Relaxed point defects in Ag2HgI4 (P2/m)

Each is one defect in a periodic cell, named by the atoms that it adds and removes. Nearby atoms may have rearranged, and its site needn't be the most stable one. Unless it was free, the lattice is the bulk crystal's, which may come from another functional.

Ag in place of one I atom (Ag17Hg8I31, charge -1, atomic moments summing to 0.7 μB), loosely relaxed in r2SCAN+rVV10:
56
Lattice="7.5195 -8.9394 0.3741 7.5195 8.9394 0.3741 -1.7868 0 14.5359" pbc="T T T"
Ag 4.045 -2.18 0.405
Ag 7.734 -0.008 0.393
Ag 7.661 4.436 0.599
Ag 4.202 2.237 0.692
Ag 11.678 -2.377 1.086
I 9.019 -6.756 1.801
I 5.273 -4.533 1.883
I 9.004 -2.303 1.915
I 8.985 6.77 1.925
I 9.067 2.202 2.007
I 5.305 -0.106 2.096
I 12.823 0.087 2.269
I 5.257 4.411 2.327
Ag 1.818 2.009 4.13
Ag 1.749 -2.384 4.274
Hg 5.541 -4.396 4.628
Ag 8.948 -1.85 4.654
Hg 4.398 0.863 4.749
Ag 9.039 2.159 4.807
Hg 12.976 -0.1 5.01
Hg 5.052 3.821 5.421
I 0.456 -0.04 5.545
I 8.165 -4.553 5.732
I 4.124 -2.254 5.79
I 7.404 0.131 5.8
I 7.847 4.502 5.94
I 11.399 -2.141 6.103
I 11.598 2.249 6.11
Ag 3.042 2.418 6.628
I 1.584 -2.308 8.95
I 1.64 2.243 9.016
I 5.306 -4.48 9.094
I 5.187 0.026 9.226
I 5.198 4.487 9.247
I 9.065 -2.177 9.33
I 9.056 2.224 9.307
I 12.767 -0.04 9.526
Hg 0.005 -0.23 10.285
Ag 3.952 -2.303 10.484
Hg 7.556 0.059 10.644
Hg 7.598 4.41 10.645
Hg 7.5 -4.237 10.711
Ag 3.961 2.243 10.675
Ag 11.458 2.242 10.776
Ag 11.391 -2.193 10.958
I 0.987 0.044 12.792
I 4.563 -6.708 13.087
I 8.496 -4.544 13.198
I 4.555 -2.25 13.164
I 8.409 -0.095 13.226
I 4.588 2.25 13.34
I 8.334 4.522 13.28
I 4.488 6.631 13.267
Ag -1.594 -0.047 14.196
Ag 5.941 -4.457 14.67
Ag 9.65 2.241 14.983

Ag in place of one Hg atom (Ag17Hg7I32, charge -1), relaxed in r2SCAN+rVV10:
56
Lattice="7.5195 -8.9394 0.3741 7.5195 8.9394 0.3741 -1.7868 0 14.5359" pbc="T T T"
Ag 0.041 0.002 0.006
Ag 3.871 -2.154 0.367
Ag 3.87 2.159 0.377
Ag 7.51 0.004 0.456
I 8.798 -6.698 1.985
I 5.02 -4.496 1.965
I 8.838 -2.246 1.982
I 5.035 -0.001 2.003
I 8.837 2.249 1.983
I 5.016 4.499 1.968
I 8.803 6.692 1.984
I 12.532 0 2.332
Ag 1.804 -2.206 4.306
Ag 1.815 2.198 4.305
Hg 5.614 -4.362 4.663
Ag 9.241 -2.157 4.71
Ag 5.601 -0.003 4.716
Ag 9.252 2.144 4.708
Hg 5.614 4.359 4.663
Hg 13.137 -0.008 5.018
I 0.493 -0.004 5.641
I 4.135 -2.237 5.857
I 4.139 2.23 5.859
I 8.048 -4.487 5.974
I 8.047 4.473 5.976
I 8.026 -0.004 6.054
I 11.678 -2.257 6.18
I 11.682 2.246 6.181
I 1.55 -2.233 9.054
I 1.545 2.237 9.06
I 5.232 -4.476 9.23
I 5.214 0 9.224
I 5.228 4.478 9.233
I 9.07 -2.239 9.445
I 9.071 2.239 9.439
I 12.752 -0.001 9.622
Hg 0.072 -0.002 10.307
Ag 3.941 -2.233 10.551
Hg 7.565 0.002 10.642
Ag 3.941 2.232 10.55
Hg 7.575 -4.46 10.677
Hg 7.579 4.463 10.671
Ag 11.455 -2.239 10.939
Ag 11.458 2.239 10.935
I 0.783 0 12.93
I 4.463 -2.247 13.238
I 4.456 2.251 13.241
I 4.439 -6.722 13.258
I 8.288 -4.529 13.302
I 8.219 0.004 13.291
I 8.288 4.526 13.3
I 4.441 6.722 13.258
Ag 5.751 -4.446 14.89
Ag 5.747 4.449 14.885
Ag 9.5 -2.237 15.07
Ag 9.503 2.241 15.081

Hg in place of one I atom (Ag16Hg9I31, charge +1), relaxed in r2SCAN+rVV10:
56
Lattice="7.5195 -8.9394 0.3741 7.5195 8.9394 0.3741 -1.7868 0 14.5359" pbc="T T T"
Ag 7.752 -0.001 0.408
Ag 7.523 4.531 0.533
Ag 7.54 -4.554 0.571
Ag 11.327 -2.252 0.739
Ag 11.327 2.251 0.712
Hg 4.826 -0.005 1.482
I 8.951 -6.846 1.992
I 4.984 -4.391 2.013
I 8.777 2.252 2.041
I 4.98 4.382 2.013
I 8.928 6.822 1.985
I 8.767 -2.249 2.059
I 12.538 0.005 2.404
Hg 5.582 0.005 4.084
Ag 1.81 -2.194 4.333
Ag 1.814 2.196 4.341
Hg 5.619 -4.482 4.697
Hg 5.62 4.488 4.694
Ag 9.256 -2.268 4.796
Ag 9.256 2.267 4.779
Hg 13.108 0.003 5.107
I 4.234 -2.127 5.734
I 0.495 0.001 5.677
I 4.24 2.128 5.74
I 7.838 0.004 5.785
I 8.031 -4.545 6.039
I 8.035 4.545 6.033
I 11.646 -2.251 6.263
I 11.642 2.25 6.26
I 1.653 -2.253 9.049
I 1.651 2.264 9.057
I 5.201 -4.429 9.341
I 5.258 -0.002 9.267
I 5.206 4.433 9.326
I 9.087 -2.229 9.416
I 9.088 2.232 9.419
I 12.677 -0.002 9.594
Hg 0.109 0.002 10.026
Hg 7.658 -4.486 10.621
Hg 7.659 4.496 10.611
Ag 3.997 -2.16 10.679
Hg 7.634 0.002 10.665
Ag 4.004 2.168 10.665
Ag 11.459 -2.225 10.971
Ag 11.458 2.219 10.973
I 0.598 -0.003 12.767
I 4.42 -6.624 13.312
I 8.189 -4.37 13.341
I 8.36 -0.007 13.3
I 8.202 4.373 13.327
I 4.413 6.62 13.314
I 4.389 -2.127 13.419
I 4.4 2.127 13.403
Ag 1.836 2.216 14.443
Ag 1.825 -2.219 14.458
Ag 13.144 -0.005 15.153

Hg in place of one I atom (Ag16Hg9I31, charge -1), loosely relaxed in r2SCAN+rVV10:
56
Lattice="7.5195 -8.9394 0.3741 7.5195 8.9394 0.3741 -1.7868 0 14.5359" pbc="T T T"
Ag 7.535 -4.493 0.471
Ag 7.524 4.493 0.478
Ag 11.412 -2.267 0.708
Ag 11.407 2.271 0.693
Hg 4.587 -0.004 1.6
I 8.861 -2.24 1.945
I 8.863 2.24 1.946
I 8.776 -6.742 2.035
I 5.011 -4.368 1.985
I 4.996 4.367 1.989
I 8.77 6.737 2.037
I 12.545 0.004 2.371
Hg 6.563 -0.001 3.684
Ag 1.82 -2.201 4.37
Ag 1.826 2.197 4.368
Ag 8.91 -1.938 4.692
Ag 8.93 1.941 4.692
Hg 5.506 -4.298 4.773
Hg 5.503 4.307 4.778
Hg 13.025 0.003 5.12
I 0.437 0 5.649
I 4.231 -2.009 5.729
I 4.239 2.006 5.727
I 8.048 -4.465 5.912
I 8.047 4.464 5.919
I 11.581 -2.305 6.108
I 11.588 2.309 6.111
I 8.244 0.004 6.532
I 1.55 -2.204 9.042
I 1.556 2.202 9.041
I 5.235 0 9.246
I 5.209 -4.452 9.262
I 5.205 4.447 9.263
I 9.072 -2.3 9.526
I 9.07 2.301 9.529
I 12.645 -0.002 9.573
Hg -0.045 -0.001 10.26
Ag 3.925 -2.185 10.577
Ag 3.926 2.183 10.585
Hg 7.594 -4.553 10.674
Hg 7.588 -0.003 10.67
Hg 7.589 4.548 10.676
Ag 11.472 -2.26 10.979
Ag 11.473 2.259 10.976
I 0.77 -0.003 12.865
I 4.492 -6.695 13.286
I 8.258 -4.465 13.344
I 4.458 -2.212 13.279
I 8.345 -0.001 13.299
I 4.461 2.209 13.286
I 8.252 4.465 13.346
I 4.488 6.692 13.289
Ag -1.746 -0.001 14.515
Ag 1.912 -2.295 14.681
Ag 1.913 2.287 14.675
Ag 5.753 -0.002 14.852

Hg in place of one I atom (Ag16Hg9I31, charge -3), loosely relaxed in r2SCAN+rVV10:
56
Lattice="7.5195 -8.9394 0.3741 7.5195 8.9394 0.3741 -1.7868 0 14.5359" pbc="T T T"
Ag 3.888 -2.372 0.316
Ag 7.577 0 0.432
Ag 4.061 2.156 0.577
Ag 11.445 -2.286 0.836
Ag 7.49 4.359 0.796
I 8.774 -6.739 1.718
I 5.061 -0.247 1.768
I 5.169 -4.574 1.938
I 8.823 -2.293 1.958
I 9.048 2.165 2.029
I 4.91 4.475 2.016
I 8.818 6.699 2.086
I 12.641 0.03 2.358
Hg 6.21 2.182 4.153
Ag 8.508 -6.868 4.436
Ag 1.775 -2.305 4.459
Hg 3.513 1.131 4.471
Hg 5.419 -4.287 4.711
Ag 9.264 -2.162 4.695
Ag 9.059 2.218 4.896
Hg 12.623 -0.371 5.13
I 0.169 -0.123 5.577
I 4.312 -1.941 5.701
I 7.999 -4.569 5.857
I 11.666 -2.748 6.118
I 8.099 -0.133 6.145
I 11.684 2.227 6.152
I 8.057 4.52 6.166
Hg 4.555 2.883 6.747
I 1.61 -2.111 8.952
I 1.607 2.322 8.976
I 5.337 -4.372 9.061
I 5.267 0.145 9.191
I 9.094 -2.147 9.392
I 9.018 2.381 9.434
I 12.781 0.118 9.549
I 5.299 4.755 9.571
Hg 0.093 0.149 10.274
Ag 4.011 -2.15 10.398
Ag 3.945 2.374 10.555
Hg 7.576 -4.362 10.687
Hg 7.605 0.104 10.672
Ag 11.479 2.424 10.756
Hg 7.807 4.732 10.806
Ag 11.347 -1.872 11.042
I 0.956 -0.012 12.845
I 4.536 -6.728 13.059
I 4.614 -2.333 13.051
I 8.484 -4.529 13.23
I 4.619 2.271 13.231
I 8.334 -0.131 13.299
I 4.523 6.764 13.3
I 8.331 4.517 13.477
Ag -1.631 -0.101 14.435
Ag 5.848 -4.454 14.688
Ag 9.662 2.145 14.995

Hg in place of one I atom (Ag16Hg9I31, charge -2, atomic moments summing to 0.7 μB), relaxed in r2SCAN+rVV10:
56
Lattice="7.5195 -8.9394 0.3741 7.5195 8.9394 0.3741 -1.7868 0 14.5359" pbc="T T T"
Ag 3.983 -2.296 0.381
Ag 7.624 4.403 0.595
Ag 4.194 2.129 0.736
Ag 11.604 -2.373 0.939
I 8.949 -6.724 1.786
I 5.214 -4.598 1.892
I 8.974 -2.308 1.892
I 5.331 -0.26 1.903
I 8.965 2.153 2.019
I 8.911 6.731 2.009
I 5.174 4.428 2.184
I 12.746 0.052 2.279
Ag 1.383 2.168 4.169
Ag 1.709 -2.224 4.369
Hg 3.886 0.996 4.391
Hg 5.429 -4.235 4.651
Ag 9.185 -2.036 4.651
Ag 8.977 2.213 4.814
Hg 6.049 2.753 4.777
Hg 12.825 -0.052 5.09
I 0.331 0.019 5.626
I 7.97 -4.478 5.838
I 4.153 -2.028 5.775
I 7.794 -0.034 5.979
I 11.635 -2.339 6.058
I 11.566 2.332 6.129
I 7.983 4.6 6.123
Hg 3.629 3.405 6.58
I 1.534 -2.244 9.026
I 1.523 2.187 9.038
I 5.269 -4.48 9.118
I 5.206 0.048 9.218
I 9.071 -2.213 9.342
I 9.048 2.288 9.424
I 5.259 4.485 9.382
I 12.728 -0.056 9.604
Hg 0.033 0.002 10.322
Ag 3.939 -2.257 10.44
Hg 7.554 -4.399 10.646
Hg 7.59 0.039 10.626
Ag 3.868 2.22 10.608
Ag 11.465 2.247 10.822
Hg 7.617 4.523 10.813
Ag 11.352 -2.215 10.986
I 0.954 -0.061 12.882
I 4.549 -6.73 13.121
I 4.573 -2.327 13.094
I 8.486 -4.517 13.183
I 8.407 -0.054 13.237
I 4.551 2.251 13.26
I 4.522 6.654 13.266
I 8.371 4.485 13.428
Ag -1.614 -0.045 14.323
Ag 5.922 -4.477 14.661
Ag 5.877 -0.051 14.737
Ag 9.635 2.167 15.086

Hg in place of one Ag atom (Ag15Hg9I32, charge +1), loosely relaxed in r2SCAN+rVV10:
56
Lattice="7.5195 -8.9394 0.3741 7.5195 8.9394 0.3741 -1.7868 0 14.5359" pbc="T T T"
Ag 3.76 -2.34 0.192
Ag 11.273 -2.128 0.57
Ag 7.679 -0.115 0.855
Ag 7.688 4.574 0.869
I 8.943 -6.707 1.944
I 5.122 -4.516 1.901
I 5.056 4.559 2.047
I 8.883 -2.421 2.05
I 5.055 -0.099 2.052
I 8.86 2.226 2.113
I 8.889 6.884 2.053
I 12.654 0.04 2.271
Ag 1.857 2.23 4.295
Ag 1.809 -2.214 4.39
Hg 5.668 -4.462 4.595
Hg 5.69 0.015 4.728
Hg 5.687 4.472 4.731
Ag 9.336 -2.231 4.754
Ag 9.306 2.236 4.83
Hg 13.191 0.007 4.963
I 0.524 0.042 5.631
I 4.21 -2.255 5.855
I 4.187 2.238 5.869
I 8.057 -4.502 5.994
I 8.07 -0.017 6.086
I 8.075 4.496 6.088
I 11.73 -2.205 6.228
I 11.748 2.235 6.211
I 1.523 -2.26 9.048
I 1.54 2.235 9.038
I 5.172 -4.444 9.19
I 5.198 0.049 9.282
I 5.201 4.438 9.291
I 9.039 -2.214 9.419
I 9.023 2.232 9.44
I 12.698 -0.019 9.565
Hg 0.042 0 10.175
Hg 7.556 -4.475 10.549
Ag 3.921 -2.214 10.518
Ag 3.86 2.242 10.614
Hg 7.58 -0.008 10.687
Hg 7.593 4.467 10.69
Ag 11.462 2.233 10.82
Ag 11.432 -2.232 10.898
I 0.676 -0.102 12.853
I 4.392 -6.712 13.163
I 8.182 -4.377 13.233
I 4.359 -2.054 13.23
I 4.348 6.51 13.23
I 4.303 2.235 13.338
I 8.118 0.037 13.38
I 8.128 4.433 13.387
Ag 5.553 -4.361 14.424
Hg 1.968 2.231 14.718
Ag 13.083 -0.13 14.781
Ag 9.489 2.231 15.085
